Relaxed structures from a DFT study of the gas-phase reaction WF6 + Si(OH)2(OSiH3)2 → W(OSi(OH)(OSiH3)2)F5 + HF; second reactant: a molecular model of a geminal silanol, surface modeled: silica

They can include metastable forms and fragments. Learned potentials proposed many of the starting structures.

A free molecule (5 F, 7 H, 4 O, 3 Si and 1 W atoms, singlet), relaxed in ωB97X-D3(BJ):
20
pbc="F F F"
W 0 -0.718 2.186
F -0.588 0.317 3.592
F -0.216 -2.246 3.214
F 0.593 -1.837 0.828
F -1.754 -0.963 1.633
F 1.724 -0.56 2.816
O 0.163 0.708 1.064
Si -0.014 1.296 -0.493
O 0.35 2.871 -0.496
H -0.304 3.503 -0.184
O 1.021 0.49 -1.41
Si 2.476 -0.294 -1.376
H 3.405 0.419 -2.284
H 3.009 -0.278 0.008
H 2.272 -1.683 -1.842
O -1.542 1.024 -0.906
Si -2.451 -0.244 -1.462
H -3.716 -0.279 -0.696
H -1.694 -1.507 -1.29
H -2.734 -0.018 -2.9

The products' complex (6 F, 8 H, 4 O, 3 Si and 1 W atoms, singlet), relaxed in ωB97X-D3(BJ):
22
pbc="F F F"
W -0.302 -0.993 2.284
F -2.013 -0.969 1.576
F -1.079 -1.599 3.854
F -0.593 0.75 2.963
F -0.06 -2.728 1.74
F -0.328 3.059 1.728
F 1.336 -1.001 3.12
O 0.354 -0.292 0.754
H -0.481 2.326 2.303
Si 0.319 0.548 -0.711
O 1.015 1.979 -0.483
H 0.629 2.576 0.178
O -1.235 0.621 -1.095
Si -2.481 -0.347 -1.587
H -2.683 -0.15 -3.043
H -3.697 0.049 -0.844
H -2.139 -1.765 -1.316
O 1.171 -0.32 -1.756
Si 2.732 -0.409 -2.297
H 3.658 -0.365 -1.14
H 3.004 0.725 -3.212
H 2.872 -1.695 -3.017
